Relaxed structures: Pnma Ru4Si3(001) on Fm-3m PbS(100)

4 cells of Ru4Si3(001) on 5 of PbS(100), with [010] along [011]; the film is strained by +4.9% and +1.6% in the plane and −3.0% along its normal. The learned potential PET-MAD placed the film on the substrate, for up to three pairs of terminations. DFT then relaxed up to 6 Å on each side of the interface, with the rest of the substrate held and the rest of the film rigid, and the same atoms of each slab alone.

The interface (40 Pb, 64 Ru, 40 S and 48 Si atoms), relaxed in r2SCAN+rVV10:
192
Lattice="4.2033 0 0 0 21.0166 0 0 0 51.84" pbc="T T F"
S 0.006 0.008 6.842
Pb 2.106 2.104 6.796
S 0.006 4.211 6.842
Pb 2.106 6.307 6.796
S 0.006 8.414 6.842
Pb 2.106 10.511 6.796
S 0.006 12.618 6.842
Pb 2.106 14.714 6.796
S 0.006 16.821 6.842
Pb 2.106 18.917 6.796
S 2.107 2.099 9.573
Pb 0.003 4.201 9.617
S 2.107 6.302 9.573
Pb 0.003 8.404 9.617
S 2.107 10.505 9.573
Pb 0.003 12.607 9.617
S 2.107 14.709 9.573
Pb 0.003 16.811 9.617
S 2.107 18.912 9.573
Pb 0.003 21.014 9.617
S 0 0 12.726
Pb 2.102 2.102 12.726
S 0 4.203 12.726
Pb 2.102 6.305 12.726
S 0 8.407 12.726
Pb 2.102 10.508 12.726
S 0 12.61 12.726
Pb 2.102 14.712 12.726
S 0 16.813 12.726
Pb 2.102 18.915 12.726
Pb 0 0 15.698
S 2.102 2.102 15.698
Pb 0 4.203 15.698
S 2.102 6.305 15.698
Pb 0 8.407 15.698
S 2.102 10.508 15.698
Pb 0 12.61 15.698
S 2.102 14.712 15.698
Pb 0 16.813 15.698
S 2.102 18.915 15.698
S 0 0 18.67
Pb 2.102 2.102 18.67
S 0 4.203 18.67
Pb 2.102 6.305 18.67
S 0 8.407 18.67
Pb 2.102 10.508 18.67
S 0 12.61 18.67
Pb 2.102 14.712 18.67
S 0 16.813 18.67
Pb 2.102 18.915 18.67
Pb 0 0 21.643
S 2.102 2.102 21.643
Pb 0 4.203 21.643
S 2.102 6.305 21.643
Pb 0 8.407 21.643
S 2.102 10.508 21.643
Pb 0 12.61 21.643
S 2.102 14.712 21.643
Pb 0 16.813 21.643
S 2.102 18.915 21.643
S 4.201 20.95 24.443
Pb 2.105 2.168 24.497
S 0 4.15 24.521
Pb 2.105 10.552 24.526
S 0 12.623 24.475
Pb 2.105 14.742 24.524
S 4.202 16.787 24.453
Pb 2.104 18.896 24.505
Pb 2.105 6.318 24.573
S 0.001 8.392 24.576
Pb 0.013 0.56 27.507
S 2.115 6.582 27.541
S 2.118 10.664 27.536
Pb 0.013 8.579 27.681
S 2.116 2.406 27.784
Pb 0.014 12.634 27.768
Pb 0.013 4.637 27.982
S 2.116 14.706 28.093
Pb 0.015 17.157 28.121
S 2.115 19.845 28.164
Ru 2.117 0.772 29.787
Ru 2.116 5.859 29.914
Ru 2.113 10.878 29.911
Si 2.115 13.413 29.931
Ru 2.116 16.32 29.93
Si 2.115 3.209 29.967
Si 2.116 18.668 29.991
Si 2.116 8.337 30.059
Ru 0.013 12.737 30.794
Ru 0.014 2.488 30.91
Ru 0.014 7.723 30.857
Ru 0.014 17.997 30.948
Si 0.015 0.086 31.085
Si 0.015 5.299 31.136
Si 0.013 10.366 31.125
Si 0.014 15.581 31.117
Ru 2.116 19.909 31.919
Ru 2.116 14.539 31.962
Ru 2.116 4.127 32.07
Ru 2.116 9.331 32.126
Ru 2.116 1.486 32.481
Ru 2.115 6.723 32.523
Ru 2.116 11.941 32.503
Ru 2.115 17.218 32.516
Si 0.014 2.602 33.302
Si 0.014 7.856 33.306
Si 0.014 13.073 33.261
Si 0.014 18.365 33.332
Ru 0.014 5.039 33.596
Ru 0.014 10.303 33.603
Ru 0.014 15.507 33.568
Ru 0.014 20.802 33.553
Si 2.116 0.555 34.649
Ru 2.116 19.057 34.65
Ru 2.116 3.272 34.667
Si 2.116 5.811 34.677
Ru 2.116 8.532 34.699
Si 2.116 11.084 34.684
Ru 2.116 13.768 34.671
Si 2.116 16.277 34.659
Ru 0.014 1.546 35.814
Si 0.014 4.134 35.825
Ru 0.014 6.801 35.814
Si 0.014 9.388 35.825
Ru 0.014 12.055 35.814
Si 0.014 14.642 35.825
Ru 0.014 17.309 35.814
Si 0.014 19.896 35.825
Si 2.115 2.437 36.912
Ru 2.116 5.025 36.927
Si 2.115 7.691 36.912
Ru 2.116 10.279 36.927
Si 2.115 12.946 36.912
Ru 2.116 15.534 36.927
Si 2.115 18.2 36.912
Ru 2.116 20.788 36.927
Si 0.011 0.77 38.112
Ru 0.012 3.293 38.109
Si 0.011 6.024 38.112
Ru 0.012 8.547 38.109
Si 0.011 11.278 38.112
Ru 0.012 13.801 38.109
Si 0.011 16.533 38.112
Ru 0.012 19.055 38.109
Ru 2.115 1.541 39.156
Ru 2.115 6.795 39.156
Ru 2.115 12.049 39.156
Ru 2.115 17.303 39.156
Si 2.112 4.002 39.41
Si 2.112 9.256 39.41
Si 2.112 14.51 39.41
Si 2.112 19.765 39.41
Ru 0.013 5.098 40.264
Ru 0.013 10.352 40.264
Ru 0.013 15.607 40.264
Ru 0.013 20.861 40.264
Ru 0.013 2.473 40.755
Ru 0.013 7.727 40.755
Ru 0.013 12.981 40.755
Ru 0.013 18.235 40.755
Si 2.114 1.393 41.689
Si 2.114 6.647 41.689
Si 2.114 11.901 41.689
Si 2.114 17.155 41.689
Ru 2.115 4.154 41.867
Ru 2.115 9.409 41.867
Ru 2.115 14.663 41.867
Ru 2.115 19.917 41.867
Ru 0.009 0.646 42.818
Ru 0.009 5.9 42.818
Ru 0.009 11.154 42.818
Ru 0.009 16.409 42.818
Si 0.012 3.4 42.906
Si 0.012 8.654 42.906
Si 0.012 13.908 42.906
Si 0.012 19.163 42.906
Ru 2.116 2.31 44.036
Ru 2.116 7.564 44.036
Ru 2.116 12.818 44.036
Ru 2.116 18.073 44.036
Si 2.116 5.08 44.169
Si 2.116 10.334 44.169
Si 2.116 15.588 44.169
Si 2.116 20.842 44.169
Si 0.013 1.55 45.065
Ru 0.014 4.23 45.073
Si 0.013 6.804 45.065
Ru 0.014 9.484 45.073
Si 0.013 12.058 45.065
Ru 0.014 14.738 45.073
Si 0.013 17.312 45.065
Ru 0.014 19.992 45.073

The strained slab of Pnma Ru4Si3(001) alone (64 Ru and 48 Si atoms), relaxed in r2SCAN+rVV10:
112
Lattice="4.2033 0 0 0 21.0166 0 0 0 28.8" pbc="T T F"
Si 2.114 3.091 6.812
Si 2.114 8.345 6.812
Si 2.115 13.599 6.812
Si 2.115 18.853 6.812
Ru 2.115 0.548 6.876
Ru 2.115 5.802 6.876
Ru 2.116 11.056 6.876
Ru 2.115 16.31 6.876
Ru 0.013 2.449 7.681
Ru 0.012 7.702 7.681
Ru 0.013 12.956 7.681
Ru 0.013 18.21 7.681
Si 0.013 0.045 8.005
Si 0.012 5.299 8.005
Si 0.014 10.553 8.005
Si 0.013 15.807 8.005
Ru 2.113 4.093 8.936
Ru 2.112 9.347 8.936
Ru 2.113 14.601 8.936
Ru 2.114 19.855 8.936
Ru 2.115 1.476 9.388
Ru 2.115 6.73 9.388
Ru 2.114 11.984 9.388
Ru 2.115 17.238 9.388
Si 0.013 2.637 10.105
Si 0.013 7.891 10.105
Si 0.012 13.145 10.105
Si 0.013 18.399 10.105
Ru 0.012 5.055 10.46
Ru 0.012 10.309 10.46
Ru 0.012 15.563 10.46
Ru 0.012 20.817 10.46
Si 2.114 0.579 11.561
Ru 2.112 3.291 11.57
Si 2.113 5.833 11.561
Ru 2.112 8.545 11.57
Si 2.113 11.087 11.561
Ru 2.113 13.799 11.57
Si 2.114 16.341 11.561
Ru 2.113 19.053 11.57
Ru 0.011 1.551 12.706
Si 0.011 4.139 12.718
Ru 0.011 6.806 12.706
Si 0.011 9.393 12.718
Ru 0.011 12.06 12.706
Si 0.011 14.647 12.718
Ru 0.011 17.314 12.706
Si 0.011 19.901 12.718
Si 2.111 2.442 13.805
Ru 2.112 5.03 13.819
Si 2.111 7.696 13.805
Ru 2.112 10.284 13.819
Si 2.111 12.951 13.805
Ru 2.112 15.539 13.819
Si 2.111 18.205 13.805
Ru 2.112 20.793 13.819
Si 0.008 0.775 15.005
Ru 0.009 3.298 15.002
Si 0.008 6.029 15.005
Ru 0.009 8.552 15.002
Si 0.008 11.283 15.005
Ru 0.009 13.806 15.002
Si 0.008 16.538 15.005
Ru 0.009 19.06 15.002
Ru 2.111 1.546 16.049
Ru 2.111 6.8 16.049
Ru 2.111 12.054 16.049
Ru 2.111 17.308 16.049
Si 2.108 4.007 16.302
Si 2.108 9.261 16.302
Si 2.108 14.515 16.302
Si 2.108 19.77 16.302
Ru 0.01 5.103 17.157
Ru 0.01 10.357 17.157
Ru 0.01 15.612 17.157
Ru 0.01 20.866 17.157
Ru 0.009 2.478 17.648
Ru 0.009 7.732 17.648
Ru 0.009 12.986 17.648
Ru 0.009 18.24 17.648
Si 2.111 1.398 18.582
Si 2.111 6.652 18.582
Si 2.111 11.906 18.582
Si 2.111 17.16 18.582
Ru 2.111 4.16 18.76
Ru 2.111 9.414 18.76
Ru 2.111 14.668 18.76
Ru 2.111 19.922 18.76
Ru 0.006 0.651 19.711
Ru 0.006 5.905 19.711
Ru 0.006 11.159 19.711
Ru 0.006 16.414 19.711
Si 0.009 3.405 19.799
Si 0.009 8.659 19.799
Si 0.009 13.913 19.799
Si 0.009 19.168 19.799
Ru 2.112 2.315 20.928
Ru 2.112 7.569 20.928
Ru 2.112 12.823 20.928
Ru 2.112 18.078 20.928
Si 2.113 5.085 21.061
Si 2.113 10.339 21.061
Si 2.113 15.593 21.061
Si 2.113 20.847 21.061
Si 0.01 1.555 21.958
Ru 0.011 4.235 21.966
Si 0.01 6.809 21.958
Ru 0.011 9.489 21.966
Si 0.01 12.063 21.958
Ru 0.011 14.743 21.966
Si 0.01 17.317 21.958
Ru 0.011 19.997 21.966

The interface (40 Pb, 64 Ru, 40 S and 48 Si atoms), relaxed in r2SCAN+rVV10:
192
Lattice="4.2033 0 0 0 21.0166 0 0 0 51.2" pbc="T T F"
S 0.006 0.008 6.615
Pb 2.106 2.104 6.569
S 0.006 4.211 6.615
Pb 2.106 6.307 6.569
S 0.006 8.414 6.615
Pb 2.106 10.511 6.569
S 0.006 12.618 6.615
Pb 2.106 14.714 6.569
S 0.006 16.821 6.615
Pb 2.106 18.917 6.569
S 2.107 2.099 9.346
S 2.107 6.302 9.346
S 2.107 10.505 9.346
S 2.107 14.709 9.346
S 2.107 18.912 9.346
Pb 0.003 4.201 9.39
Pb 0.003 8.404 9.39
Pb 0.003 12.607 9.39
Pb 0.003 16.811 9.39
Pb 0.003 21.014 9.39
S 0 0 12.499
Pb 2.102 2.102 12.499
S 0 4.203 12.499
Pb 2.102 6.305 12.499
S 0 8.407 12.499
Pb 2.102 10.508 12.499
S 0 12.61 12.499
Pb 2.102 14.712 12.499
S 0 16.813 12.499
Pb 2.102 18.915 12.499
Pb 0 0 15.471
S 2.102 2.102 15.471
Pb 0 4.203 15.471
S 2.102 6.305 15.471
Pb 0 8.407 15.471
S 2.102 10.508 15.471
Pb 0 12.61 15.471
S 2.102 14.712 15.471
Pb 0 16.813 15.471
S 2.102 18.915 15.471
S 0 0 18.443
Pb 2.102 2.102 18.443
S 0 4.203 18.443
Pb 2.102 6.305 18.443
S 0 8.407 18.443
Pb 2.102 10.508 18.443
S 0 12.61 18.443
Pb 2.102 14.712 18.443
S 0 16.813 18.443
Pb 2.102 18.915 18.443
Pb 0 0 21.415
S 2.102 2.102 21.415
Pb 0 4.203 21.415
S 2.102 6.305 21.415
Pb 0 8.407 21.415
S 2.102 10.508 21.415
Pb 0 12.61 21.415
S 2.102 14.712 21.415
Pb 0 16.813 21.415
S 2.102 18.915 21.415
S 4.2 4.189 24.228
S 4.199 8.355 24.21
S 0 0.023 24.292
Pb 2.109 2.116 24.311
Pb 2.107 6.26 24.285
Pb 2.109 10.527 24.275
S 0 12.55 24.299
Pb 2.111 14.704 24.343
Pb 2.11 18.966 24.309
S 0.002 16.784 24.379
S 2.132 18.922 27.215
Pb 0.032 8.761 27.325
S 2.132 14.843 27.337
Pb 0.027 16.937 27.4
S 2.135 10.629 27.615
Pb 0.029 12.931 27.617
Pb 0.03 20.866 27.6
S 2.134 1.917 27.84
S 2.135 6.919 27.82
Pb 0.035 4.333 27.888
Ru 2.136 8.972 29.575
Si 2.135 0.731 29.74
Si 2.136 5.917 29.748
Ru 2.135 14.015 29.708
Ru 2.135 19.063 29.684
Ru 2.137 3.524 29.751
Si 2.136 11.465 29.767
Si 2.135 16.593 29.876
Ru 0.033 0.036 30.7
Si 0.035 2.578 30.734
Si 0.035 7.993 30.672
Si 0.034 13.199 30.714
Ru 0.034 5.376 30.765
Ru 0.034 10.696 30.799
Ru 0.034 15.872 30.785
Si 0.033 18.412 30.759
Ru 2.136 7.132 31.817
Ru 2.136 1.69 31.929
Si 2.136 9.598 31.893
Si 2.135 19.995 31.928
Si 2.136 4.226 31.975
Ru 2.136 12.319 32.012
Si 2.136 14.783 31.967
Ru 2.135 17.52 32.052
Si 0.034 0.777 33.048
Ru 0.035 3.484 33.01
Si 0.035 6.11 33.026
Ru 0.035 8.79 33.015
Ru 0.035 14.055 33.038
Ru 0.034 19.291 33.033
Si 0.035 11.311 33.072
Si 0.034 16.545 33.082
Ru 2.136 5.286 34.072
Ru 2.136 10.482 34.141
Ru 2.136 21.003 34.136
Ru 2.136 15.729 34.178
Si 2.136 8.011 34.299
Si 2.136 2.795 34.356
Si 2.135 13.27 34.35
Si 2.135 18.565 34.375
Ru 0.033 1.734 35.208
Ru 0.033 6.989 35.208
Ru 0.033 12.243 35.208
Ru 0.033 17.497 35.208
Ru 0.036 4.361 35.723
Ru 0.036 9.616 35.723
Ru 0.036 14.87 35.723
Ru 0.036 20.124 35.723
Si 2.138 0.202 36.574
Si 2.138 5.456 36.574
Si 2.138 10.71 36.574
Si 2.138 15.965 36.574
Ru 2.135 2.664 36.829
Ru 2.135 7.918 36.829
Ru 2.135 13.172 36.829
Ru 2.135 18.426 36.829
Ru 0.036 0.909 37.876
Si 0.033 3.428 37.874
Ru 0.036 6.163 37.876
Si 0.033 8.682 37.874
Ru 0.036 11.417 37.876
Si 0.033 13.936 37.874
Ru 0.036 16.671 37.876
Si 0.033 19.191 37.874
Si 2.135 1.761 39.072
Ru 2.136 4.428 39.06
Si 2.135 7.015 39.072
Ru 2.136 9.682 39.06
Si 2.135 12.269 39.072
Ru 2.136 14.936 39.06
Si 2.135 17.523 39.072
Ru 2.136 20.19 39.06
Si 0.033 0.065 40.159
Ru 0.034 2.652 40.173
Si 0.033 5.319 40.159
Ru 0.034 7.907 40.173
Si 0.033 10.573 40.159
Ru 0.034 13.161 40.173
Si 0.033 15.827 40.159
Ru 0.034 18.415 40.173
Ru 2.134 0.942 41.414
Si 2.134 3.636 41.368
Ru 2.134 6.196 41.414
Si 2.134 8.89 41.368
Ru 2.134 11.45 41.414
Si 2.134 14.144 41.368
Ru 2.134 16.704 41.414
Si 2.134 19.399 41.368
Ru 0.031 4.444 42.375
Ru 0.031 9.698 42.375
Ru 0.031 14.953 42.375
Ru 0.031 20.207 42.375
Si 0.031 1.804 42.477
Si 0.031 7.058 42.477
Si 0.031 12.312 42.477
Si 0.031 17.567 42.477
Ru 2.132 2.836 43.603
Ru 2.132 8.09 43.603
Ru 2.132 13.345 43.603
Ru 2.132 18.599 43.603
Ru 2.135 0.084 44.035
Ru 2.135 5.338 44.035
Ru 2.135 10.592 44.035
Ru 2.135 15.846 44.035
Ru 0.032 1.097 44.649
Ru 0.032 6.352 44.649
Ru 0.032 11.606 44.649
Ru 0.032 16.86 44.649
Si 0.027 3.641 44.664
Si 0.027 8.896 44.664
Si 0.027 14.15 44.664
Si 0.027 19.404 44.664

The strained slab of Pnma Ru4Si3(001) alone (64 Ru and 48 Si atoms), relaxed in r2SCAN+rVV10:
112
Lattice="4.2033 0 0 0 21.0166 0 0 0 28" pbc="T T F"
Si 2.139 0.844 6.542
Si 2.139 6.098 6.542
Si 2.139 11.352 6.542
Si 2.139 16.606 6.542
Ru 2.139 3.489 6.575
Ru 2.139 8.743 6.575
Ru 2.139 13.997 6.575
Ru 2.139 19.252 6.575
Ru 0.037 0.109 7.508
Si 0.037 2.685 7.485
Ru 0.037 5.363 7.508
Si 0.037 7.939 7.485
Ru 0.037 10.617 7.508
Si 0.037 13.194 7.485
Ru 0.037 15.871 7.508
Si 0.037 18.448 7.485
Si 2.139 4.269 8.743
Si 2.139 9.523 8.744
Si 2.139 14.777 8.744
Si 2.139 20.031 8.743
Ru 2.139 1.721 8.801
Ru 2.139 6.975 8.801
Ru 2.139 12.229 8.801
Ru 2.139 17.483 8.801
Si 0.037 0.785 9.817
Ru 0.037 3.515 9.8
Si 0.037 6.039 9.817
Ru 0.037 8.769 9.8
Si 0.037 11.293 9.817
Ru 0.037 14.023 9.8
Si 0.037 16.547 9.817
Ru 0.037 19.277 9.8
Ru 2.139 5.193 10.953
Ru 2.139 10.447 10.953
Ru 2.139 15.701 10.953
Ru 2.139 20.955 10.953
Si 2.138 2.744 11.126
Si 2.138 7.998 11.126
Si 2.138 13.252 11.126
Si 2.138 18.506 11.126
Ru 0.036 1.713 11.994
Ru 0.036 6.967 11.994
Ru 0.036 12.221 11.994
Ru 0.036 17.476 11.994
Ru 0.039 4.34 12.509
Ru 0.039 9.594 12.509
Ru 0.039 14.848 12.509
Ru 0.039 20.103 12.509
Si 2.141 0.181 13.361
Si 2.141 5.435 13.361
Si 2.141 10.689 13.361
Si 2.141 15.944 13.361
Ru 2.138 2.643 13.615
Ru 2.138 7.897 13.615
Ru 2.138 13.151 13.615
Ru 2.138 18.405 13.615
Ru 0.039 0.887 14.662
Si 0.036 3.407 14.661
Ru 0.039 6.141 14.662
Si 0.036 8.661 14.661
Ru 0.039 11.396 14.662
Si 0.036 13.915 14.661
Ru 0.039 16.65 14.662
Si 0.036 19.169 14.661
Ru 2.139 4.407 15.846
Ru 2.139 9.661 15.846
Ru 2.139 14.915 15.846
Ru 2.139 20.169 15.846
Si 2.138 1.74 15.858
Si 2.138 6.994 15.858
Si 2.138 12.248 15.858
Si 2.138 17.502 15.858
Si 0.035 0.043 16.945
Si 0.035 5.297 16.945
Si 0.035 10.552 16.945
Si 0.035 15.806 16.945
Ru 0.037 2.631 16.959
Ru 0.037 7.885 16.959
Ru 0.037 13.139 16.959
Ru 0.037 18.394 16.959
Ru 2.137 0.921 18.2
Si 2.137 3.615 18.154
Ru 2.137 6.175 18.2
Si 2.137 8.869 18.154
Ru 2.137 11.429 18.2
Si 2.137 14.123 18.154
Ru 2.137 16.683 18.2
Si 2.137 19.377 18.154
Ru 0.034 4.423 19.161
Ru 0.034 9.677 19.161
Ru 0.034 14.931 19.161
Ru 0.034 20.186 19.161
Si 0.034 1.783 19.263
Si 0.034 7.037 19.263
Si 0.034 12.291 19.263
Si 0.034 17.545 19.263
Ru 2.135 2.815 20.39
Ru 2.135 8.069 20.39
Ru 2.135 13.323 20.39
Ru 2.135 18.577 20.39
Ru 2.138 0.062 20.822
Ru 2.138 5.316 20.822
Ru 2.138 10.571 20.822
Ru 2.138 15.825 20.822
Ru 0.035 1.076 21.436
Si 0.03 3.62 21.45
Ru 0.035 6.33 21.436
Si 0.03 8.874 21.45
Ru 0.035 11.585 21.436
Si 0.03 14.129 21.45
Ru 0.035 16.839 21.436
Si 0.03 19.383 21.45

The interface (40 Pb, 64 Ru, 40 S and 48 Si atoms), relaxed in r2SCAN+rVV10:
192
Lattice="4.2033 0 0 0 21.0166 0 0 0 51.84" pbc="T T F"
S 0.006 0.008 6.808
Pb 2.106 2.104 6.761
S 0.006 4.211 6.808
Pb 2.106 6.307 6.761
S 0.006 8.414 6.808
Pb 2.106 10.511 6.761
S 0.006 12.618 6.808
Pb 2.106 14.714 6.761
S 0.006 16.821 6.808
Pb 2.106 18.917 6.761
S 2.107 2.099 9.539
S 2.107 6.302 9.539
S 2.107 10.505 9.539
S 2.107 14.709 9.539
S 2.107 18.912 9.539
Pb 0.003 4.201 9.582
Pb 0.003 8.404 9.582
Pb 0.003 12.607 9.582
Pb 0.003 16.811 9.582
Pb 0.003 21.014 9.582
S 0 0 12.691
Pb 2.102 2.102 12.691
S 0 4.203 12.691
Pb 2.102 6.305 12.691
S 0 8.407 12.691
Pb 2.102 10.508 12.691
S 0 12.61 12.691
Pb 2.102 14.712 12.691
S 0 16.813 12.691
Pb 2.102 18.915 12.691
Pb 0 0 15.664
S 2.102 2.102 15.664
Pb 0 4.203 15.664
S 2.102 6.305 15.664
Pb 0 8.407 15.664
S 2.102 10.508 15.664
Pb 0 12.61 15.664
S 2.102 14.712 15.664
Pb 0 16.813 15.664
S 2.102 18.915 15.664
S 0 0 18.636
Pb 2.102 2.102 18.636
S 0 4.203 18.636
Pb 2.102 6.305 18.636
S 0 8.407 18.636
Pb 2.102 10.508 18.636
S 0 12.61 18.636
Pb 2.102 14.712 18.636
S 0 16.813 18.636
Pb 2.102 18.915 18.636
Pb 0 0 21.608
S 2.102 2.102 21.608
Pb 0 4.203 21.608
S 2.102 6.305 21.608
Pb 0 8.407 21.608
S 2.102 10.508 21.608
Pb 0 12.61 21.608
S 2.102 14.712 21.608
Pb 0 16.813 21.608
S 2.102 18.915 21.608
S 0.01 4.144 24.403
S 0.007 21 24.423
Pb 2.09 2.067 24.478
Pb 2.086 6.336 24.471
S 0 8.345 24.491
Pb 2.083 10.519 24.53
Pb 2.087 14.787 24.493
S 0 16.843 24.475
Pb 2.088 18.945 24.505
S 4.198 12.586 24.566
S 2.043 14.762 27.389
Pb 4.139 4.665 27.515
S 2.042 10.698 27.502
Pb 4.149 12.786 27.576
S 2.035 6.534 27.803
Pb 4.145 8.797 27.787
Pb 4.143 16.736 27.82
Pb 4.133 0.289 28.14
S 2.035 2.866 28.132
S 2.038 18.826 28.065
Ru 2.032 4.911 29.769
Ru 2.034 14.965 29.822
Ru 2.035 9.947 29.88
Si 2.036 17.592 29.932
Ru 2.029 20.466 29.945
Si 2.032 1.811 30.037
Si 2.034 7.367 29.991
Si 2.035 12.475 30.076
Si 4.135 3.921 30.871
Si 4.136 9.128 30.881
Si 4.136 14.328 30.92
Ru 4.137 16.924 30.918
Si 4.134 19.466 30.898
Ru 4.136 11.803 31.026
Ru 4.134 1.302 31.082
Ru 4.135 6.638 31.055
Ru 2.033 3.091 32.029
Si 2.033 5.517 32.116
Si 2.034 15.907 32.135
Ru 2.035 18.59 32.079
Si 2.034 0.052 32.21
Ru 2.033 8.279 32.184
Si 2.034 10.71 32.164
Ru 2.035 13.471 32.2
Ru 4.135 4.743 33.201
Ru 4.135 9.999 33.203
Ru 4.136 15.195 33.196
Ru 4.136 20.326 33.187
Si 4.135 17.871 33.335
Si 4.135 2.303 33.352
Si 4.134 7.511 33.37
Si 4.135 12.707 33.383
Ru 2.032 1.187 34.226
Ru 2.032 6.431 34.283
Ru 2.032 11.671 34.303
Ru 2.033 16.911 34.282
Ru 2.034 3.8 34.786
Ru 2.034 9.054 34.786
Ru 2.034 14.308 34.786
Ru 2.034 19.562 34.786
Si 4.136 4.895 35.638
Si 4.136 10.149 35.638
Si 4.136 15.403 35.638
Si 4.136 20.657 35.638
Ru 4.134 2.102 35.892
Ru 4.134 7.356 35.892
Ru 4.134 12.611 35.892
Ru 4.134 17.865 35.892
Ru 2.035 0.347 36.94
Si 2.032 2.866 36.938
Ru 2.035 5.601 36.94
Si 2.032 8.121 36.938
Ru 2.035 10.855 36.94
Si 2.032 13.375 36.938
Ru 2.035 16.109 36.94
Si 2.032 18.629 36.938
Si 4.134 1.199 38.136
Ru 4.134 3.866 38.124
Si 4.134 6.453 38.136
Ru 4.134 9.12 38.124
Si 4.134 11.708 38.136
Ru 4.134 14.374 38.124
Si 4.134 16.962 38.136
Ru 4.134 19.629 38.124
Ru 2.032 2.091 39.237
Si 2.031 4.757 39.222
Ru 2.032 7.345 39.237
Si 2.031 10.011 39.222
Ru 2.032 12.599 39.237
Si 2.031 15.265 39.222
Ru 2.032 17.853 39.237
Si 2.031 20.52 39.222
Ru 4.132 0.358 40.419
Si 4.131 3.09 40.422
Ru 4.132 5.612 40.419
Si 4.131 8.344 40.422
Ru 4.132 10.867 40.419
Si 4.131 13.598 40.422
Ru 4.132 16.121 40.419
Si 4.131 18.852 40.422
Ru 2.031 3.846 41.473
Ru 2.031 9.1 41.473
Ru 2.031 14.354 41.473
Ru 2.031 19.609 41.473
Si 2.033 1.023 41.825
Si 2.033 6.277 41.825
Si 2.033 11.531 41.825
Si 2.033 16.786 41.825
Ru 4.135 2.184 42.572
Ru 4.135 7.439 42.572
Ru 4.135 12.693 42.572
Ru 4.135 17.947 42.572
Ru 4.132 4.817 43.012
Ru 4.132 10.072 43.012
Ru 4.132 15.326 43.012
Ru 4.132 20.58 43.012
Si 2.034 3.595 43.911
Si 2.034 8.849 43.911
Si 2.034 14.103 43.911
Si 2.034 19.358 43.911
Ru 2.031 1.186 44.243
Ru 2.031 6.44 44.243
Ru 2.031 11.695 44.243
Ru 2.031 16.949 44.243
Si 4.132 0.568 45.124
Ru 4.133 3.13 45.096
Si 4.132 5.822 45.124
Ru 4.133 8.385 45.096
Si 4.132 11.076 45.124
Ru 4.133 13.639 45.096
Si 4.132 16.33 45.124
Ru 4.133 18.893 45.096

The strained slab of Pnma Ru4Si3(001) alone (64 Ru and 48 Si atoms), relaxed in r2SCAN+rVV10:
112
Lattice="4.2033 0 0 0 21.0166 0 0 0 28.8" pbc="T T F"
Si 2.03 1.971 6.832
Ru 2.03 4.684 6.815
Si 2.03 7.225 6.832
Ru 2.03 9.938 6.815
Si 2.03 12.48 6.832
Ru 2.029 15.192 6.815
Si 2.03 17.733 6.832
Ru 2.03 20.446 6.815
Si 4.132 3.85 7.727
Si 4.132 9.105 7.727
Si 4.131 14.359 7.727
Si 4.131 19.613 7.727
Ru 4.132 1.288 7.811
Ru 4.132 6.542 7.811
Ru 4.132 11.796 7.811
Ru 4.132 17.05 7.811
Si 2.03 0.17 9.021
Ru 2.03 2.941 9.021
Si 2.03 5.424 9.021
Ru 2.03 8.195 9.021
Si 2.03 10.678 9.022
Ru 2.031 13.45 9.021
Si 2.03 15.933 9.021
Ru 2.03 18.704 9.021
Ru 4.132 4.708 10.024
Ru 4.132 9.962 10.024
Ru 4.132 15.216 10.024
Ru 4.132 20.471 10.024
Si 4.131 2.191 10.174
Si 4.131 7.445 10.174
Si 4.132 12.7 10.174
Si 4.131 17.954 10.174
Ru 2.029 1.142 11.144
Ru 2.029 6.397 11.144
Ru 2.029 11.651 11.144
Ru 2.029 16.905 11.144
Ru 2.031 3.771 11.636
Ru 2.031 9.025 11.636
Ru 2.031 14.279 11.636
Ru 2.031 19.533 11.636
Si 4.133 4.866 12.488
Si 4.133 10.12 12.488
Si 4.133 15.374 12.488
Si 4.133 20.628 12.488
Ru 4.131 2.073 12.742
Ru 4.131 7.327 12.742
Ru 4.131 12.582 12.742
Ru 4.131 17.836 12.742
Ru 2.032 0.318 13.79
Si 2.029 2.838 13.788
Ru 2.032 5.572 13.79
Si 2.029 8.092 13.788
Ru 2.032 10.826 13.79
Si 2.029 13.346 13.788
Ru 2.032 16.08 13.79
Si 2.029 18.6 13.788
Si 4.131 1.17 14.986
Ru 4.131 3.837 14.974
Si 4.131 6.425 14.986
Ru 4.131 9.091 14.974
Si 4.131 11.679 14.986
Ru 4.131 14.346 14.974
Si 4.131 16.933 14.986
Ru 4.131 19.6 14.974
Ru 2.029 2.062 16.087
Si 2.028 4.728 16.072
Ru 2.029 7.316 16.087
Si 2.028 9.982 16.072
Ru 2.029 12.57 16.087
Si 2.028 15.236 16.072
Ru 2.029 17.824 16.087
Si 2.028 20.491 16.072
Ru 4.129 0.329 17.269
Si 4.128 3.061 17.273
Ru 4.129 5.584 17.269
Si 4.128 8.315 17.273
Ru 4.129 10.838 17.269
Si 4.128 13.569 17.273
Ru 4.129 16.092 17.269
Si 4.128 18.823 17.273
Ru 2.028 3.817 18.323
Ru 2.028 9.072 18.323
Ru 2.028 14.326 18.323
Ru 2.028 19.58 18.323
Si 2.03 0.994 18.674
Si 2.03 6.249 18.674
Si 2.03 11.503 18.674
Si 2.03 16.757 18.674
Ru 4.133 2.155 19.422
Ru 4.133 7.41 19.422
Ru 4.133 12.664 19.422
Ru 4.133 17.918 19.422
Ru 4.129 4.789 19.862
Ru 4.129 10.043 19.862
Ru 4.129 15.297 19.862
Ru 4.129 20.551 19.862
Si 2.031 3.566 20.761
Si 2.031 8.82 20.761
Si 2.031 14.075 20.761
Si 2.031 19.329 20.761
Ru 2.028 1.157 21.093
Ru 2.028 6.412 21.093
Ru 2.028 11.666 21.093
Ru 2.028 16.92 21.093
Ru 4.13 3.102 21.946
Ru 4.13 8.356 21.946
Ru 4.13 13.61 21.946
Ru 4.13 18.864 21.946
Si 4.129 0.539 21.974
Si 4.129 5.793 21.974
Si 4.129 11.047 21.974
Si 4.129 16.301 21.974
